Relaxed structures from a DFT study of interstitial Cl in amorphous InGaZnO4 of low density (5.24 g/cm³)

They can include metastable forms and reference structures, such as a clean host or a free molecule. Learned potentials proposed many of the starting structures, and made any amorphous part.

A periodic cell (ClGa24In24O96Zn24, charge -1), relaxed in r2SCAN:
169
Lattice="13.1051 0 0 0 13.1051 0 0 0 13.1051" pbc="T T T"
Zn 5.052 1.806 0.134
Ga 9.645 7.638 0.143
O 5.759 12.675 0.05
Zn 10.699 4.55 0.161
O 0.278 10.501 0.234
O 5.147 4.034 0.315
O 1.363 5.406 0.339
O 11.357 8.206 0.354
Zn 7.54 10.121 0.542
Ga 4.672 11.135 0.549
O 9.302 5.886 0.56
In 2.492 7.168 0.635
O 5.606 9.457 0.562
O 3.247 1.329 0.745
Zn 12.449 12.1 0.702
O 10.818 0.007 0.939
O 2.86 11.408 0.874
O 6.551 6.64 1.18
O 8.677 8.733 1.259
O 8.143 11.835 1.278
O 6.397 1.995 1.566
O 10.246 3.277 1.666
Ga 0.563 4.415 1.686
O 12.024 5.433 1.74
In 1.566 0.792 1.799
O 0.423 2.586 1.858
Ga 8.059 5.983 1.924
Zn 5.418 8.018 1.914
O 1.192 8.298 1.882
Ga 5.618 3.672 2.029
In 12.465 7.49 2.015
Zn 1.44 10.315 1.998
Ga 9.583 12.643 2.245
In 6.55 13.013 2.165
Zn 11.745 2.096 2.369
O 3.703 7.117 2.352
O 5.129 11.477 2.431
In 8.436 2.647 2.479
O 7.264 4.385 2.537
O 0.337 12.145 2.496
Zn 9.878 9.297 2.602
O 8.328 0.71 3.042
In 10.733 4.753 3.34
O 1.273 5.092 3.275
O 10.195 11.201 3.334
O 4.396 3.783 3.355
Zn 3.236 5.397 3.422
O 9.131 6.229 3.405
O 11.347 8.416 3.448
O 10.959 0.809 3.54
O 2.513 0.681 3.622
O 2.594 10.232 3.577
O 5.583 8.603 3.835
In 3.645 12.078 3.844
O 5.414 0.619 4.019
Zn 5.94 10.449 4.009
In 12.175 12.32 4.123
O 12.077 3.314 4.185
In 3.364 8.41 4.174
O 7.406 11.617 4.194
O 9.199 3.475 4.298
O 8.757 8.931 4.39
Ga 8.947 10.766 4.686
Ga 0.393 4.373 4.768
Zn 8.11 4.996 4.759
In 4.646 2.362 4.911
O 11.723 5.895 4.883
Zn 10.512 2.046 5.041
O 3.339 6.513 4.979
Zn 7.05 7.99 4.967
In 10.304 7.517 5.063
Ga 1.738 1.343 5.164
O 1.857 3.18 5.224
In 7.109 0.308 5.309
O 6.664 6.065 5.395
O 4.635 11.098 5.368
O 0.271 0.399 5.542
O 9.03 0.855 5.957
O 6.622 2.353 5.972
Zn 4.785 5.906 5.999
O 11.548 11.727 5.954
O 3.304 1.067 6.138
O 9.327 5.939 6.238
O 4.273 3.953 6.331
O 8.908 11.031 6.476
O 0.375 4.703 6.634
In 11.199 4.895 6.695
Cl 2.965 8.993 6.739
O 10.484 2.989 6.814
Ga 2.414 3.982 6.874
O 7.466 8.372 6.873
Zn 9.99 12.572 6.894
O 10.527 8.602 6.989
Ga 4.791 11.435 7.128
O 6.274 12.571 7.071
Ga 12.806 12.603 7.147
In 8.511 2.557 7.188
In 7.571 6.326 7.414
Ga 8.867 9.434 7.375
Zn 5.69 3.347 7.489
O 5.352 6.582 7.846
Ga 2.778 0.88 7.911
O 2.617 5.522 7.863
O 0.169 10.947 7.904
O 7.374 4.226 8.043
In 12.221 9.248 8.053
O 11.277 0.099 8.191
Zn 0.619 5.921 8.202
Zn 4.76 8.415 8.219
O 1.064 0.265 8.281
O 2.351 2.706 8.299
O 3.748 12.46 8.324
O 0.501 7.797 8.44
O 5.182 10.237 8.487
Ga 6.288 0.405 8.611
O 5.108 1.844 8.635
O 11.457 5.668 8.599
O 7.965 1.142 8.692
Ga 3.993 5.868 8.995
O 8.502 10.068 9.05
O 12.422 2.879 9.154
O 8.485 6.569 9.336
Ga 11.328 1.437 9.39
Zn 1.154 11.708 9.383
Ga 1.073 3.175 9.549
Zn 6.694 10.348 9.706
O 9.862 2.631 9.761
Zn 11.096 4.151 9.848
O 4.933 4.502 9.78
O 3.6 7.548 9.763
In 10.539 6.973 9.939
O 11.174 8.956 9.933
Zn 7.087 4.666 9.961
O 1.024 4.971 9.979
Zn 4.214 11.811 10.117
O 6.163 12.423 10.129
In 1.607 8.089 10.188
Ga 5.146 2.745 10.265
Ga 8.355 1.809 10.384
O 6.247 8.513 10.397
O 0.84 10.066 10.521
Ga 7.562 7.347 10.747
O 6.952 2.897 10.812
In 9.499 10.105 10.804
O 2.37 12.354 10.808
O 1.24 2.3 11.143
O 11.572 0.895 11.156
O 10.98 5.444 11.332
O 4.418 1.629 11.425
O 0.08 7.42 11.438
O 6.938 5.816 11.515
O 9.12 8.049 11.512
O 8.509 0.449 11.621
In 4.617 8.567 11.687
O 4.301 10.661 11.675
O 7.657 10.707 11.708
In 0.054 5.372 11.764
Ga 7.033 12.444 11.833
In 12.336 9.35 11.908
O 10.897 11.012 11.926
In 2.529 0.934 11.966
Ga 12.792 1.885 12.125
O 2.52 8.623 12.192
In 2.071 10.715 12.169
Zn 10.298 12.893 12.177
O 12.307 3.573 12.635
O 4.29 6.74 12.607
Ga 5.714 5.672 12.891
O 0.54 0.492 13.049

A periodic cell (ClGa24In24O96Zn24, charge -1), relaxed in HSE06:
169
Lattice="13.1051 0 0 0 13.1051 0 0 0 13.1051" pbc="T T T"
O 5.762 12.664 0.041
Zn 5.029 1.807 0.138
Ga 9.642 7.64 0.133
Zn 10.707 4.551 0.156
O 0.276 10.507 0.213
O 5.128 4.041 0.337
O 1.371 5.412 0.345
O 11.35 8.212 0.335
O 9.306 5.891 0.547
Zn 7.527 10.101 0.525
Ga 4.674 11.141 0.549
In 2.485 7.176 0.631
O 5.593 9.462 0.57
O 3.233 1.294 0.737
Zn 12.474 12.113 0.716
O 2.863 11.367 0.87
O 10.796 13.041 0.919
O 6.542 6.626 1.199
O 8.679 8.73 1.245
O 8.094 11.808 1.287
O 6.383 1.985 1.557
O 10.263 3.302 1.674
Ga 0.579 4.449 1.708
In 1.56 0.829 1.81
O 12.042 5.458 1.752
O 0.446 2.621 1.876
Ga 8.063 5.964 1.905
Zn 5.417 8.015 1.922
O 1.173 8.296 1.853
Ga 5.631 3.657 2.033
In 12.448 7.516 1.995
Zn 1.445 10.305 1.987
Ga 9.551 12.599 2.196
In 6.544 13.03 2.169
O 3.687 7.137 2.349
Zn 11.769 2.164 2.422
O 5.114 11.511 2.437
In 8.47 2.647 2.475
O 7.287 4.358 2.495
O 0.351 12.17 2.503
Zn 9.858 9.298 2.608
O 8.354 0.712 2.979
In 10.736 4.79 3.339
O 1.291 5.092 3.302
O 10.181 11.211 3.325
O 4.428 3.786 3.375
Zn 3.252 5.407 3.428
O 9.123 6.235 3.384
O 11.336 8.414 3.432
O 2.524 0.677 3.62
O 10.992 0.851 3.554
O 2.591 10.216 3.581
O 5.586 8.631 3.841
In 3.612 12.057 3.828
O 5.453 0.643 4.026
Zn 5.925 10.486 4.013
In 12.18 12.361 4.112
O 12.077 3.365 4.187
In 3.379 8.412 4.172
O 7.411 11.632 4.211
O 9.206 3.494 4.279
O 8.765 8.944 4.395
Ga 8.953 10.78 4.685
Ga 0.4 4.387 4.789
Zn 8.139 5.027 4.76
In 4.686 2.362 4.92
O 11.692 5.927 4.886
Zn 10.494 2.069 5.043
O 3.369 6.532 4.976
Zn 7.054 7.992 4.965
In 10.311 7.543 5.067
Ga 1.759 1.341 5.165
In 7.104 0.302 5.332
O 1.834 3.178 5.263
O 6.67 6.069 5.396
O 4.616 11.14 5.368
O 0.313 0.371 5.54
O 11.55 11.754 5.921
O 9.017 0.864 5.956
O 6.628 2.343 5.997
Zn 4.796 5.895 6.001
O 3.315 1.091 6.144
O 9.32 5.97 6.234
O 4.291 3.938 6.334
O 8.927 11.03 6.473
O 0.323 4.726 6.633
In 11.183 4.917 6.686
Cl 2.927 9.015 6.715
O 10.45 3.024 6.806
Ga 2.453 3.939 6.888
O 7.488 8.365 6.866
Zn 9.998 12.584 6.88
O 10.542 8.616 6.977
Ga 4.796 11.443 7.131
O 6.286 12.565 7.084
Ga 12.802 12.581 7.136
In 8.504 2.553 7.196
In 7.567 6.331 7.409
Ga 8.878 9.434 7.364
Zn 5.701 3.341 7.511
O 5.342 6.588 7.842
Ga 2.766 0.856 7.902
O 2.622 5.479 7.865
O 0.104 10.928 7.927
O 7.385 4.234 8.037
In 12.222 9.203 8.076
O 11.285 0.113 8.176
Zn 0.634 5.912 8.19
Zn 4.69 8.414 8.205
O 1.071 0.219 8.265
O 2.344 2.676 8.308
O 3.766 12.47 8.329
O 0.517 7.783 8.46
O 5.182 10.221 8.459
Ga 6.3 0.401 8.62
O 11.407 5.666 8.593
O 7.97 1.15 8.7
O 5.135 1.841 8.656
Ga 3.998 5.86 8.988
O 8.504 10.046 9.042
O 12.429 2.862 9.155
O 8.444 6.554 9.347
Ga 11.333 1.427 9.395
Zn 1.121 11.688 9.394
Ga 1.071 3.17 9.553
Zn 6.689 10.33 9.687
O 9.876 2.615 9.788
Zn 11.11 4.142 9.838
O 4.937 4.49 9.762
O 3.583 7.529 9.754
In 10.491 6.939 9.941
O 11.167 8.895 9.935
Zn 7.091 4.665 9.965
O 1.007 4.959 9.982
Zn 4.211 11.83 10.131
O 6.168 12.411 10.127
In 1.611 8.077 10.206
Ga 5.158 2.743 10.276
Ga 8.362 1.804 10.393
O 6.235 8.519 10.429
O 0.848 10.046 10.527
O 6.963 2.896 10.816
Ga 7.533 7.339 10.759
In 9.493 10.067 10.786
O 2.357 12.348 10.822
O 1.24 2.288 11.139
O 11.588 0.884 11.154
O 10.998 5.444 11.326
O 4.395 1.649 11.43
O 6.912 5.814 11.527
O 0.123 7.42 11.484
O 9.1 8.032 11.507
O 8.509 0.436 11.616
In 4.619 8.579 11.71
O 4.298 10.661 11.674
O 7.675 10.699 11.702
In 0.064 5.376 11.769
Ga 7.039 12.425 11.831
In 12.339 9.344 11.9
O 10.903 10.989 11.852
In 2.518 0.929 11.964
Ga 12.792 1.892 12.118
Zn 10.31 12.864 12.149
O 2.537 8.624 12.191
In 2.075 10.703 12.169
O 12.315 3.579 12.619
O 4.29 6.756 12.623
Ga 5.697 5.672 12.908
O 0.535 0.523 13.07
